Relaxed point defects in Ga3AlO6 (P-1)

Each is one defect in a periodic cell, named by the atoms that it adds and removes. Nearby atoms may have rearranged, and its site needn't be the most stable one. Unless it was free, the lattice is the bulk crystal's, which may come from another functional.

Cd in place of one Ga atom (Al10CdGa29O60, charge -1), loosely relaxed in r2SCAN:
100
Lattice="4.5004 7.4543 5.6025 7.4972 -4.6652 5.5853 9.0047 -1.3901 -5.5928" pbc="T T T"
O 7.487 -1.062 -4.251
O 10.515 -1.318 -4.146
O 12.087 -2.575 -2.131
Ga 6.01 0.666 -1.662
Ga 8.938 0.71 -1.629
Ga 12.047 0.675 -1.641
O 10.484 -0.288 -1.457
O 4.493 -0.33 -1.395
O 7.484 -0.376 -1.292
O 13.524 -0.359 -1.299
Ga 10.493 -2.191 -1.081
Ga 11.998 3.853 -1.071
Al 7.495 -2.199 -0.987
Al 13.516 -2.187 -0.997
O 6.011 2.004 -0.351
O 13.505 -4.016 -0.349
O 11.954 2.002 -0.329
O 9.049 2.057 -0.341
O 8.966 -2.051 0.346
O 6.034 -2.014 0.342
O 12.015 -1.991 0.324
O 14.924 -2.032 0.34
O 10.464 4.016 0.35
O 13.521 4.024 0.325
Ga 11.97 -3.866 1.038
Al 14.944 -3.872 0.995
Al 4.539 2.197 0.987
Ga 7.542 2.197 1.049
Al 10.502 2.191 1
Ga 13.513 2.186 1.045
O 4.486 0.342 1.322
O 10.492 0.349 1.294
O 7.534 0.3 1.377
O 13.525 0.312 1.384
Ga 5.997 -0.657 1.64
Ga 11.995 -0.658 1.63
Ga 3.058 -0.795 1.668
Ga 9.031 -0.723 1.652
Ga 15.021 -0.73 1.656
Ga 10.509 5.343 1.665
Ga 13.45 5.308 1.677
O 10.419 -3.532 2.147
O 6 2.535 2.133
O 11.948 2.552 2.145
O 13.49 -3.525 2.157
O 9.088 2.542 2.177
O 15.073 2.555 2.159
O 16.163 -3.392 2.264
O 3.336 2.686 2.283
O 9.077 -1.174 3.422
O 5.924 -1.13 3.404
O 11.962 -1.104 3.395
O 17.933 -1.144 3.401
O 7.433 4.913 3.426
O 10.562 4.89 3.448
O 15.062 -1.083 3.451
O 13.409 4.874 3.459
O 4.588 4.959 3.454
Ga 7.504 -3.995 3.947
Ga 10.498 -3.941 3.942
Ga 9.017 2.037 3.943
Ga 5.976 2.1 3.914
Ga 11.997 2.126 3.93
Ga 15.031 2.074 3.929
Ga 17.993 2.117 3.941
O 7.477 1.081 4.169
O 10.539 1.054 4.224
O 13.502 1.118 4.201
O 19.482 1.077 4.199
O 16.523 1.059 4.269
Ga 7.499 -0.815 4.537
Ga 13.5 -0.779 4.532
Ga 8.995 5.238 4.536
Al 10.524 -0.787 4.578
Al 16.513 -0.78 4.584
Al 6.014 5.28 4.603
O 7.292 -2.65 5.192
O 10.703 -2.586 5.17
O 6.035 3.432 5.229
O 8.967 3.371 5.257
O 12.029 3.437 5.259
O 14.955 3.397 5.255
O 9.048 -0.451 5.81
O 12.013 -0.622 5.918
O 15.059 -0.599 5.929
O 7.487 5.366 5.929
Al 7.491 3.559 6.581
Al 13.485 3.575 6.602
Ga 10.507 3.585 6.661
Cd 9 -2.475 6.77
O 7.474 1.742 6.918
O 13.486 1.743 6.918
O 10.524 1.704 6.992
O 16.502 1.692 6.98
Ga 8.987 0.737 7.219
Ga 14.976 0.722 7.244
Ga 12.019 0.669 7.251
O 8.93 3.926 7.744
O 12.063 3.929 7.772
O 13.519 2.462 9.888

Cd in place of one Ga atom (Al10CdGa29O60, charge +1, atomic moments summing to 1.8 μB), loosely relaxed in r2SCAN:
100
Lattice="4.5004 7.4543 5.6025 7.4972 -4.6652 5.5853 9.0047 -1.3901 -5.5928" pbc="T T T"
O 7.494 -1.045 -4.255
O 10.512 -1.277 -4.21
O 12.075 -2.559 -2.137
Ga 6.007 0.666 -1.659
Ga 8.951 0.706 -1.598
Ga 12.041 0.669 -1.603
O 10.487 -0.301 -1.51
O 4.488 -0.317 -1.384
O 7.492 -0.363 -1.309
O 13.528 -0.354 -1.312
Ga 10.491 -2.2 -1.066
Ga 11.999 3.858 -1.052
Al 7.496 -2.195 -0.993
Al 13.506 -2.186 -0.998
O 13.512 -4.015 -0.358
O 6.001 2 -0.344
O 11.959 2.003 -0.321
O 9.053 2.053 -0.334
O 6.033 -2.004 0.332
O 8.967 -2.041 0.341
O 12.024 -1.994 0.32
O 14.943 -2.039 0.337
O 13.532 4.034 0.328
O 10.472 4.014 0.354
Ga 11.973 -3.866 1.036
Al 14.919 -3.875 0.979
Al 4.568 2.188 0.979
Al 10.505 2.19 1.015
Ga 7.538 2.197 1.064
Ga 13.517 2.184 1.062
O 10.491 0.34 1.293
O 4.482 0.351 1.33
O 7.528 0.304 1.392
O 13.519 0.302 1.384
Ga 5.995 -0.661 1.632
Ga 11.991 -0.669 1.635
Ga 15.021 -0.719 1.648
Ga 3.067 -0.796 1.671
Ga 9.026 -0.725 1.66
Ga 10.509 5.348 1.663
Ga 13.436 5.306 1.68
O 10.422 -3.506 2.142
O 7.562 -3.504 2.163
O 13.516 -3.515 2.16
O 16.234 -3.405 2.235
O 5.976 2.538 2.154
O 9.084 2.546 2.178
O 11.949 2.544 2.155
O 15.073 2.557 2.167
O 3.263 2.65 2.254
O 9.074 -1.157 3.447
O 17.94 -1.159 3.416
O 5.921 -1.139 3.403
O 11.96 -1.13 3.408
O 15.077 -1.144 3.436
O 4.569 4.924 3.444
O 7.431 4.916 3.424
O 10.564 4.904 3.444
O 13.42 4.887 3.452
Ga 7.498 -4.013 3.917
Ga 10.489 -3.968 3.91
Ga 5.99 2.107 3.938
Ga 9.024 2.067 3.942
Ga 12 2.122 3.94
Ga 15.024 2.072 3.935
Ga 17.978 2.111 3.936
O 7.495 1.09 4.198
O 13.5 1.096 4.2
O 19.478 1.084 4.207
O 16.514 1.044 4.266
O 10.527 1.054 4.253
Ga 7.476 -0.792 4.503
Ga 13.513 -0.789 4.54
Ga 8.995 5.241 4.531
Al 10.539 -0.772 4.565
Al 16.518 -0.786 4.597
Al 6.013 5.265 4.599
O 7.327 -2.649 5.201
O 10.67 -2.594 5.18
O 6.034 3.437 5.241
O 8.964 3.387 5.26
O 12.033 3.441 5.256
O 14.957 3.395 5.258
O 11.994 -0.638 5.929
O 15.051 -0.608 5.925
O 9.053 -0.493 5.868
O 7.474 5.382 5.933
Al 7.491 3.57 6.587
Al 13.486 3.583 6.593
Cd 9.001 -2.495 6.672
Ga 10.503 3.599 6.652
O 7.478 1.745 6.917
O 13.492 1.751 6.923
O 10.525 1.712 6.989
O 16.505 1.7 6.982
Ga 12.027 0.684 7.241
Ga 14.98 0.721 7.239
Ga 8.988 0.772 7.262
O 8.93 3.936 7.746
O 13.507 2.455 9.882

Cd in place of one Ga atom (Al10CdGa29O60, atomic moments summing to 0.9 μB), loosely relaxed in r2SCAN:
100
Lattice="4.5004 7.4543 5.6025 7.4972 -4.6652 5.5853 9.0047 -1.3901 -5.5928" pbc="T T T"
O 7.494 -1.054 -4.251
O 10.513 -1.304 -4.17
O 12.084 -2.569 -2.131
Ga 6.008 0.665 -1.657
Ga 8.949 0.707 -1.613
Ga 12.042 0.67 -1.621
O 10.486 -0.297 -1.481
O 4.49 -0.322 -1.386
O 7.491 -0.368 -1.304
O 13.527 -0.355 -1.306
Ga 10.492 -2.198 -1.072
Ga 11.996 3.854 -1.063
Al 7.496 -2.197 -0.99
Al 13.513 -2.186 -0.995
O 13.511 -4.016 -0.353
O 6.001 2.002 -0.345
O 11.955 2.001 -0.327
O 9.05 2.054 -0.339
O 6.034 -2.007 0.338
O 8.967 -2.046 0.345
O 12.02 -1.993 0.325
O 14.936 -2.035 0.342
O 13.523 4.028 0.323
O 10.468 4.015 0.351
Ga 11.975 -3.866 1.038
Al 14.931 -3.876 0.985
Al 4.554 2.193 0.987
Al 10.503 2.191 1.008
Ga 7.539 2.197 1.058
Ga 13.513 2.186 1.052
O 4.482 0.346 1.33
O 10.491 0.344 1.294
O 7.529 0.303 1.383
O 13.52 0.308 1.387
Ga 5.995 -0.659 1.64
Ga 11.991 -0.664 1.636
Ga 3.061 -0.798 1.673
Ga 9.027 -0.723 1.657
Ga 15.021 -0.72 1.652
Ga 10.511 5.345 1.663
Ga 13.445 5.302 1.68
O 10.423 -3.519 2.144
O 5.986 2.539 2.144
O 11.948 2.551 2.148
O 7.563 -3.513 2.166
O 13.51 -3.52 2.161
O 16.214 -3.402 2.243
O 9.085 2.546 2.176
O 15.072 2.557 2.162
O 3.288 2.662 2.267
O 9.076 -1.166 3.435
O 17.935 -1.15 3.407
O 5.926 -1.134 3.407
O 11.957 -1.12 3.405
O 15.069 -1.121 3.442
O 4.577 4.938 3.447
O 7.432 4.917 3.425
O 10.563 4.9 3.447
O 13.414 4.878 3.457
Ga 7.498 -4.006 3.929
Ga 10.492 -3.957 3.924
Ga 5.984 2.106 3.927
Ga 9.021 2.055 3.942
Ga 12 2.128 3.933
Ga 15.027 2.074 3.931
Ga 17.984 2.113 3.938
O 7.486 1.09 4.179
O 10.535 1.058 4.234
O 13.501 1.107 4.198
O 19.478 1.08 4.203
O 16.516 1.051 4.266
Ga 7.491 -0.796 4.525
Ga 13.506 -0.784 4.538
Ga 8.995 5.239 4.535
Al 10.528 -0.771 4.575
Al 16.515 -0.783 4.589
Al 6.012 5.272 4.601
O 7.309 -2.65 5.197
O 10.683 -2.592 5.178
O 6.034 3.435 5.235
O 8.966 3.38 5.259
O 12.032 3.44 5.258
O 14.957 3.396 5.258
O 9.05 -0.468 5.835
O 12.001 -0.631 5.925
O 15.054 -0.604 5.926
O 7.481 5.374 5.93
Al 7.491 3.566 6.584
Al 13.486 3.579 6.597
Cd 9.001 -2.495 6.699
Ga 10.505 3.593 6.656
O 7.478 1.745 6.917
O 13.491 1.748 6.92
O 10.526 1.71 6.99
O 16.506 1.696 6.982
Ga 12.024 0.679 7.244
Ga 14.979 0.721 7.24
Ga 8.99 0.752 7.237
O 8.93 3.933 7.745
O 13.51 2.459 9.883

Zr in place of one Ga atom (Al10Ga29O60Zr, charge +1), loosely relaxed in r2SCAN:
100
Lattice="4.5004 7.4543 5.6025 7.4972 -4.6652 5.5853 9.0047 -1.3901 -5.5928" pbc="T T T"
O 7.492 -1.055 -4.274
O 10.517 -1.229 -4.216
O 8.928 -2.535 -2.163
O 12.075 -2.539 -2.147
Ga 5.987 0.672 -1.662
Ga 8.93 0.699 -1.555
O 10.494 -0.279 -1.543
Ga 12.079 0.652 -1.55
O 4.471 -0.309 -1.391
O 7.473 -0.359 -1.31
O 13.562 -0.364 -1.303
Ga 10.494 -2.188 -1.067
Ga 11.995 3.865 -1.067
Al 7.491 -2.19 -1.006
Al 13.518 -2.194 -1.005
O 13.524 -4.012 -0.364
O 5.984 1.999 -0.34
O 11.961 2.008 -0.318
O 9.05 2.059 -0.33
O 6.032 -1.997 0.324
O 8.973 -2.027 0.333
O 12.029 -1.985 0.318
O 10.469 4.018 0.34
O 13.529 4.036 0.316
O 14.97 -2.06 0.353
Ga 11.968 -3.858 1.037
Al 14.913 -3.886 0.983
Al 4.579 2.175 0.992
Al 10.509 2.198 1.017
Ga 7.542 2.206 1.076
Ga 13.514 2.19 1.06
O 4.491 0.338 1.326
O 10.497 0.34 1.283
O 7.536 0.308 1.391
O 13.51 0.303 1.387
Ga 6.006 -0.665 1.639
Ga 10.504 5.351 1.65
Ga 3.069 -0.804 1.656
Ga 9.03 -0.722 1.67
Ga 11.987 -0.677 1.66
Ga 15.013 -0.717 1.652
Ga 13.44 5.301 1.66
O 10.418 -3.495 2.143
O 7.563 -3.487 2.158
O 13.515 -3.519 2.155
O 16.294 -3.518 2.224
O 5.981 2.529 2.155
O 9.093 2.546 2.182
O 11.951 2.556 2.158
O 15.066 2.573 2.165
O 3.209 2.537 2.251
O 5.937 -1.155 3.409
O 11.952 -1.154 3.424
O 17.937 -1.171 3.389
O 15.074 -1.149 3.434
O 4.558 4.918 3.432
O 7.425 4.912 3.41
O 10.559 4.913 3.433
O 9.079 -1.145 3.459
Ga 7.5 -3.999 3.914
Ga 10.471 -3.955 3.918
Ga 6.016 2.106 3.936
Ga 9.039 2.064 3.946
Ga 12.001 2.12 3.941
Ga 15.022 2.071 3.932
Ga 17.978 2.115 3.927
O 16.515 1.045 4.249
O 7.512 1.085 4.207
O 13.499 1.091 4.2
O 19.479 1.092 4.188
O 10.537 1.048 4.26
Ga 7.484 -0.798 4.513
Ga 13.514 -0.797 4.533
Ga 8.987 5.247 4.517
Al 10.537 -0.777 4.585
Al 16.513 -0.785 4.582
Al 6.001 5.266 4.577
O 7.431 -2.666 5.248
O 10.564 -2.616 5.24
O 6.03 3.438 5.235
O 14.958 3.404 5.25
O 12.04 3.454 5.245
O 8.963 3.393 5.254
O 11.969 -0.658 5.949
O 15.045 -0.608 5.922
O 9.052 -0.539 5.935
O 7.466 5.386 5.919
Al 7.483 3.583 6.575
Ga 10.503 3.619 6.647
Al 13.485 3.593 6.587
Zr 9.004 -2.485 6.798
O 7.461 1.761 6.908
O 13.488 1.758 6.91
O 10.53 1.733 6.971
O 16.501 1.706 6.967
Ga 12.024 0.695 7.238
Ga 14.978 0.728 7.229
Ga 8.984 0.82 7.242
O 8.921 3.948 7.737
O 13.498 2.447 9.862

Zr in place of one Ga atom (Al10Ga29O60Zr, charge -1), loosely relaxed in r2SCAN:
100
Lattice="4.5004 7.4543 5.6025 7.4972 -4.6652 5.5853 9.0047 -1.3901 -5.5928" pbc="T T T"
O 7.508 -1.071 -4.279
O 10.515 -1.161 -4.125
O 12.071 -2.61 -2.159
Ga 6.125 0.628 -1.672
Ga 9.23 0.694 -1.683
Ga 11.771 0.679 -1.702
O 4.54 -0.301 -1.389
O 13.385 -0.32 -1.381
O 7.639 -0.346 -1.338
Ga 10.499 -2.317 -1.054
Ga 11.992 3.848 -1.075
Al 7.53 -2.173 -0.981
Al 13.48 -2.156 -1.012
O 10.49 -0.518 -0.863
O 13.541 -4.034 -0.383
O 5.999 1.992 -0.385
O 11.954 2.018 -0.324
O 9.051 2.06 -0.339
O 6.03 -1.996 0.329
O 14.914 -2.017 0.282
O 10.461 4.034 0.333
O 13.552 4.055 0.318
O 8.874 -2.123 0.425
O 12.108 -2.084 0.381
Al 14.905 -3.886 0.938
Al 4.6 2.196 0.923
Ga 7.56 2.2 1.013
Al 10.497 2.223 1.01
Ga 13.485 2.185 1.014
Ga 11.975 -3.891 1.081
O 4.483 0.347 1.302
O 7.529 0.309 1.377
O 13.495 0.308 1.362
O 10.479 0.426 1.499
Ga 5.996 -0.653 1.629
Ga 9.031 -0.718 1.622
Ga 11.957 -0.672 1.578
Ga 14.996 -0.726 1.615
Ga 3.054 -0.774 1.663
Ga 10.523 5.341 1.658
Ga 13.46 5.306 1.68
O 13.523 -3.579 2.149
O 16.171 -3.396 2.131
O 6.011 2.542 2.102
O 11.945 2.612 2.149
O 15.053 2.553 2.137
O 3.356 2.703 2.137
O 10.41 -3.556 2.164
O 9.068 2.611 2.178
O 9.045 -1.151 3.433
O 11.93 -1.151 3.365
O 5.905 -1.137 3.391
O 15.059 -1.108 3.406
O 17.925 -1.104 3.378
O 13.433 4.845 3.445
O 7.437 4.943 3.415
O 10.587 4.94 3.448
O 4.573 4.954 3.431
Ga 8.972 2.05 3.921
Ga 5.879 2.094 3.884
Ga 11.957 2.12 3.919
Ga 15.009 2.057 3.905
Ga 17.987 2.104 3.914
Ga 7.513 -4.004 3.969
Ga 10.521 -3.95 3.954
O 7.426 1.094 4.173
O 13.472 1.107 4.158
O 16.508 1.053 4.242
O 19.484 1.079 4.203
O 10.49 1.056 4.263
Ga 7.464 -0.806 4.502
Al 10.515 -0.787 4.54
Ga 13.488 -0.793 4.47
Ga 9.005 5.258 4.519
Al 16.499 -0.788 4.57
Al 6.006 5.276 4.579
O 10.582 -2.599 5.234
O 6.023 3.439 5.198
O 8.945 3.392 5.233
O 7.414 -2.655 5.255
O 12.006 3.427 5.252
O 14.947 3.351 5.271
O 12.018 -0.621 5.851
O 15.043 -0.594 5.884
O 9.032 -0.524 5.92
O 7.467 5.398 5.929
Al 7.469 3.581 6.55
Ga 10.504 3.599 6.637
Al 13.451 3.556 6.638
Zr 9.01 -2.384 6.942
O 13.474 1.725 6.907
O 7.442 1.764 6.879
O 10.531 1.712 6.969
O 16.503 1.674 6.97
Ga 12.008 0.642 7.22
Ga 14.972 0.702 7.218
Ga 8.968 0.828 7.217
O 8.918 3.91 7.719
O 12.03 3.898 7.799
O 13.531 2.46 9.908

Zr in place of one Ga atom (Al10Ga29O60Zr, charge +1), loosely relaxed in HSE06:
100
Lattice="4.5004 7.4543 5.6025 7.4972 -4.6652 5.5853 9.0047 -1.3901 -5.5928" pbc="T T T"
O 7.496 -1.06 -4.274
O 10.517 -1.215 -4.205
O 8.933 -2.525 -2.163
O 12.072 -2.526 -2.146
Ga 5.992 0.667 -1.661
Ga 8.94 0.696 -1.563
Ga 12.066 0.653 -1.558
O 10.493 -0.279 -1.515
O 4.475 -0.303 -1.387
O 7.479 -0.35 -1.309
O 13.551 -0.353 -1.302
Ga 10.494 -2.191 -1.063
Ga 11.996 3.87 -1.064
Al 7.493 -2.188 -1.004
Al 13.516 -2.189 -1.003
O 13.531 -4.014 -0.369
O 5.975 1.998 -0.349
O 11.963 2.009 -0.325
O 9.047 2.054 -0.336
O 6.034 -2 0.334
O 8.975 -2.028 0.343
O 12.03 -1.99 0.327
O 10.47 4.019 0.349
O 13.531 4.041 0.329
O 14.972 -2.056 0.357
Ga 11.97 -3.864 1.04
Al 14.917 -3.886 0.985
Al 4.576 2.174 0.99
Al 10.51 2.194 1.019
Ga 7.539 2.201 1.075
Ga 13.517 2.189 1.064
O 4.487 0.332 1.324
O 10.497 0.334 1.29
O 7.531 0.301 1.391
O 13.511 0.302 1.386
Ga 6.001 -0.663 1.636
Ga 3.062 -0.796 1.662
Ga 9.03 -0.716 1.667
Ga 11.989 -0.672 1.653
Ga 15.012 -0.711 1.651
Ga 13.446 5.31 1.666
Ga 10.504 5.357 1.65
O 10.421 -3.516 2.142
O 7.559 -3.505 2.159
O 13.516 -3.537 2.157
O 16.323 -3.532 2.213
O 3.18 2.524 2.24
O 5.979 2.516 2.156
O 9.086 2.53 2.183
O 11.954 2.54 2.161
O 15.065 2.555 2.17
O 17.943 -1.152 3.392
O 5.937 -1.139 3.406
O 11.953 -1.135 3.418
O 15.073 -1.139 3.43
O 4.554 4.933 3.432
O 7.43 4.932 3.412
O 10.557 4.931 3.432
O 9.073 -1.131 3.454
Ga 7.5 -4.005 3.911
Ga 10.476 -3.965 3.911
Ga 6.009 2.102 3.938
Ga 9.036 2.06 3.948
Ga 12.004 2.112 3.942
Ga 15.023 2.065 3.935
Ga 17.98 2.11 3.928
O 7.507 1.09 4.204
O 13.502 1.094 4.202
O 19.482 1.098 4.195
O 10.535 1.058 4.264
O 16.517 1.051 4.253
Ga 7.479 -0.788 4.503
Ga 13.515 -0.796 4.527
Ga 8.99 5.252 4.517
Al 10.538 -0.769 4.578
Al 16.513 -0.783 4.584
Al 6.001 5.268 4.579
O 7.44 -2.665 5.237
O 10.554 -2.62 5.228
O 6.03 3.437 5.228
O 8.962 3.395 5.245
O 14.962 3.4 5.245
O 12.041 3.45 5.236
O 15.043 -0.61 5.93
O 9.054 -0.544 5.943
O 7.468 5.39 5.93
O 11.969 -0.657 5.952
Al 7.484 3.58 6.578
Ga 10.503 3.613 6.647
Al 13.484 3.587 6.587
Zr 9.004 -2.484 6.764
O 13.484 1.748 6.909
O 7.463 1.751 6.905
O 10.525 1.726 6.972
O 16.499 1.699 6.966
Ga 12.018 0.696 7.237
Ga 14.975 0.731 7.229
Ga 8.984 0.819 7.245
O 8.927 3.927 7.74
O 13.498 2.457 9.869

Zr in place of one Ga atom (Al10Ga29O60Zr, atomic moments summing to 0.7 μB), relaxed in HSE06:
100
Lattice="4.5004 7.4543 5.6025 7.4972 -4.6652 5.5853 9.0047 -1.3901 -5.5928" pbc="T T T"
O 7.491 -1.055 -4.277
O 10.519 -1.21 -4.206
O 8.928 -2.529 -2.166
O 12.074 -2.531 -2.149
Ga 5.992 0.665 -1.659
Ga 8.939 0.699 -1.563
Ga 12.066 0.655 -1.558
O 10.492 -0.279 -1.521
O 4.473 -0.304 -1.389
O 7.481 -0.354 -1.307
O 13.551 -0.355 -1.302
Ga 10.493 -2.196 -1.069
Ga 11.997 3.868 -1.065
Al 7.493 -2.19 -1.005
Al 13.515 -2.191 -1.005
O 13.532 -4.012 -0.368
O 5.974 1.997 -0.345
O 11.963 2.008 -0.323
O 9.047 2.055 -0.335
O 6.036 -2.001 0.33
O 8.972 -2.031 0.34
O 12.03 -1.991 0.323
O 10.468 4.017 0.348
O 13.533 4.042 0.328
O 14.968 -2.057 0.354
Ga 11.969 -3.861 1.043
Al 14.914 -3.883 0.986
Al 4.58 2.177 0.992
Al 10.51 2.195 1.016
Ga 7.541 2.204 1.078
Ga 13.516 2.192 1.067
O 4.49 0.336 1.32
O 10.497 0.336 1.286
O 7.533 0.304 1.392
O 13.514 0.304 1.389
Ga 6.003 -0.664 1.634
Ga 3.064 -0.793 1.66
Ga 9.031 -0.719 1.666
Ga 11.99 -0.673 1.651
Ga 15.014 -0.713 1.651
Ga 13.445 5.315 1.664
Ga 10.503 5.355 1.651
O 10.418 -3.512 2.144
O 7.561 -3.503 2.161
O 13.516 -3.533 2.159
O 16.316 -3.524 2.212
O 3.189 2.533 2.239
O 5.981 2.521 2.156
O 9.091 2.533 2.183
O 11.95 2.541 2.16
O 15.068 2.556 2.17
O 17.94 -1.154 3.395
O 5.933 -1.145 3.405
O 11.952 -1.14 3.417
O 15.076 -1.143 3.431
O 4.557 4.929 3.433
O 7.427 4.927 3.412
O 10.557 4.928 3.433
O 9.077 -1.136 3.456
Ga 7.499 -4.004 3.915
Ga 10.473 -3.962 3.915
Ga 6.009 2.102 3.938
Ga 9.037 2.06 3.948
Ga 12.004 2.114 3.942
Ga 15.023 2.065 3.937
Ga 17.979 2.111 3.928
O 7.507 1.089 4.202
O 13.501 1.091 4.199
O 19.481 1.096 4.193
O 16.517 1.047 4.255
O 10.536 1.056 4.265
Ga 7.477 -0.791 4.498
Ga 13.516 -0.799 4.524
Ga 8.988 5.25 4.516
Al 10.54 -0.77 4.577
Al 16.513 -0.785 4.585
Al 6.001 5.266 4.581
O 7.438 -2.664 5.244
O 10.556 -2.616 5.233
O 6.032 3.437 5.23
O 8.961 3.393 5.247
O 14.96 3.398 5.25
O 12.042 3.451 5.238
O 11.969 -0.657 5.949
O 15.045 -0.609 5.927
O 9.058 -0.542 5.938
O 7.465 5.389 5.93
Al 7.484 3.581 6.577
Ga 10.503 3.615 6.649
Al 13.484 3.588 6.588
Zr 9.004 -2.476 6.775
O 7.465 1.753 6.903
O 13.483 1.75 6.908
O 10.526 1.728 6.973
O 16.499 1.701 6.968
Ga 12.018 0.694 7.238
Ga 14.974 0.73 7.229
Ga 8.984 0.816 7.246
O 8.925 3.929 7.74
O 13.498 2.451 9.866

Zr in place of one Ga atom (Al10Ga29O60Zr, charge -1), loosely relaxed in HSE06:
100
Lattice="4.5004 7.4543 5.6025 7.4972 -4.6652 5.5853 9.0047 -1.3901 -5.5928" pbc="T T T"
O 7.506 -1.08 -4.283
O 10.516 -1.169 -4.127
O 12.068 -2.602 -2.164
Ga 6.127 0.625 -1.674
Ga 9.231 0.697 -1.686
Ga 11.772 0.681 -1.702
O 4.544 -0.294 -1.387
O 13.386 -0.315 -1.383
O 7.638 -0.34 -1.341
Ga 10.5 -2.313 -1.055
Ga 11.992 3.856 -1.073
Al 7.535 -2.17 -0.983
Al 13.477 -2.154 -1.012
O 10.49 -0.523 -0.877
O 13.535 -4.039 -0.396
O 6.003 1.993 -0.396
O 11.958 2.025 -0.328
O 9.045 2.062 -0.344
O 6.032 -2 0.334
O 14.915 -2.012 0.289
O 10.46 4.035 0.344
O 13.555 4.056 0.329
O 8.876 -2.123 0.431
O 12.107 -2.084 0.389
Al 14.899 -3.892 0.93
Al 4.605 2.187 0.917
Ga 7.56 2.191 1.016
Al 10.495 2.213 1.006
Ga 13.486 2.18 1.017
Ga 11.978 -3.892 1.082
O 4.487 0.334 1.298
O 7.527 0.3 1.376
O 13.493 0.304 1.363
O 10.48 0.41 1.489
Ga 5.998 -0.654 1.628
Ga 9.032 -0.715 1.623
Ga 11.957 -0.669 1.579
Ga 14.99 -0.722 1.618
Ga 3.055 -0.77 1.662
Ga 10.518 5.349 1.656
Ga 13.46 5.314 1.681
O 16.159 -3.411 2.125
O 6.014 2.526 2.107
O 15.05 2.541 2.141
O 11.944 2.589 2.15
O 3.368 2.682 2.131
O 10.413 -3.573 2.166
O 13.521 -3.592 2.151
O 9.066 2.592 2.179
O 5.906 -1.124 3.388
O 9.043 -1.131 3.436
O 11.934 -1.136 3.366
O 15.053 -1.09 3.407
O 17.928 -1.078 3.382
O 13.439 4.853 3.441
O 4.57 4.972 3.431
O 7.443 4.959 3.416
O 10.586 4.958 3.445
Ga 5.879 2.087 3.888
Ga 8.97 2.051 3.922
Ga 11.958 2.115 3.919
Ga 15.004 2.052 3.905
Ga 17.985 2.095 3.914
Ga 7.514 -4.007 3.968
Ga 10.524 -3.956 3.953
O 7.428 1.099 4.175
O 13.47 1.112 4.162
O 16.502 1.062 4.243
O 19.487 1.087 4.206
O 10.485 1.069 4.27
Ga 7.46 -0.798 4.499
Al 10.518 -0.78 4.542
Ga 13.487 -0.786 4.473
Ga 9.008 5.265 4.516
Al 16.497 -0.784 4.573
Al 6.006 5.278 4.578
O 7.42 -2.65 5.245
O 10.578 -2.598 5.225
O 6.021 3.437 5.192
O 8.947 3.397 5.228
O 12.005 3.424 5.244
O 14.951 3.355 5.26
O 12.018 -0.618 5.863
O 15.04 -0.594 5.897
O 9.033 -0.521 5.931
O 7.468 5.397 5.936
Al 7.468 3.575 6.551
Ga 10.509 3.594 6.64
Al 13.453 3.552 6.635
O 13.477 1.717 6.908
O 7.439 1.752 6.877
Zr 9.009 -2.39 6.955
O 10.526 1.707 6.966
O 16.501 1.672 6.967
Ga 12.007 0.653 7.222
Ga 14.974 0.709 7.221
Ga 8.966 0.837 7.223
O 8.923 3.89 7.719
O 12.032 3.885 7.8
O 13.531 2.469 9.911

Ti in place of one Al atom (Al9Ga30O60Ti, charge +1), relaxed in r2SCAN:
100
Lattice="4.5004 7.4543 5.6025 7.4972 -4.6652 5.5853 9.0047 -1.3901 -5.5928" pbc="T T T"
O 7.497 -1.043 -4.271
O 12.07 -2.555 -2.15
Ga 6.023 0.664 -1.647
Ga 8.985 0.712 -1.647
Ga 12.016 0.668 -1.644
O 4.481 -0.308 -1.39
O 10.492 -0.309 -1.394
O 7.517 -0.353 -1.318
O 13.505 -0.364 -1.319
Ga 10.505 -2.198 -1.052
Al 7.527 -2.186 -0.999
Al 13.513 -2.198 -0.997
Ga 11.942 3.88 -1.019
O 13.544 -4.017 -0.352
O 5.96 1.998 -0.333
O 9.039 2.048 -0.346
O 11.973 2.016 -0.341
O 6.049 -2 0.342
O 8.968 -2.046 0.349
O 12.042 -2.006 0.334
O 14.965 -2.047 0.35
O 10.45 4.016 0.363
O 13.507 4.06 0.36
Ga 12.013 -3.858 1.045
Al 14.995 -3.868 1.008
Al 4.499 2.187 1.008
Al 10.481 2.186 1.01
Ga 7.503 2.19 1.056
Ga 13.489 2.189 1.077
O 4.499 0.35 1.328
O 10.487 0.352 1.321
O 1.519 0.298 1.363
O 7.514 0.306 1.399
O 13.506 0.305 1.39
Ga 11.979 -0.673 1.645
Ga 15.014 -0.712 1.648
Ga 3.028 -0.7 1.674
Ga 5.991 -0.671 1.662
Ga 9.02 -0.713 1.658
Ga 10.533 5.349 1.668
Ga 13.492 5.407 1.678
O 10.438 -3.516 2.136
O 7.564 -3.515 2.159
O 13.564 -3.52 2.171
O 16.441 -3.521 2.154
O 3.075 2.543 2.181
O 11.924 2.545 2.157
O 15.061 2.542 2.158
O 5.939 2.552 2.167
O 9.055 2.551 2.175
O 5.943 -1.157 3.427
O 9.067 -1.161 3.441
O 11.924 -1.158 3.413
O 15.06 -1.152 3.429
O 17.927 -1.141 3.422
O 4.527 4.927 3.402
O 7.474 4.928 3.376
O 13.449 4.906 3.435
O 10.583 4.916 3.45
Ga 7.478 -3.935 3.928
Ga 10.518 -3.888 3.917
Ga 5.984 2.042 3.932
Ga 9.023 2.065 3.94
Ga 11.983 2.112 3.938
Ga 15.012 2.07 3.931
Ga 17.973 2.104 3.947
O 7.505 1.077 4.214
O 13.486 1.089 4.214
O 10.515 1.048 4.277
O 16.501 1.044 4.273
Ga 7.501 -0.806 4.545
Ga 13.488 -0.816 4.508
Ti 6.012 5.282 4.515
Al 10.503 -0.788 4.588
Al 16.493 -0.798 4.58
Ga 9.054 5.269 4.569
O 10.541 -2.609 5.249
O 6.042 3.397 5.241
O 8.95 3.411 5.246
O 7.461 -2.656 5.266
O 12.039 3.44 5.251
O 14.96 3.389 5.26
O 11.966 -0.657 5.929
O 9.044 -0.61 5.934
O 15.031 -0.619 5.909
O 7.492 5.405 5.968
Al 7.501 3.567 6.611
Al 13.496 3.592 6.592
Ga 9.009 -2.464 6.662
Ga 10.503 3.597 6.655
O 7.482 1.74 6.916
O 13.488 1.751 6.942
O 10.492 1.709 6.98
O 16.528 1.708 6.986
Ga 8.971 0.718 7.245
Ga 11.997 0.705 7.168
Ga 15.003 0.744 7.153
O 8.937 3.927 7.754
O 10.491 2.481 9.793
O 13.512 2.506 9.846
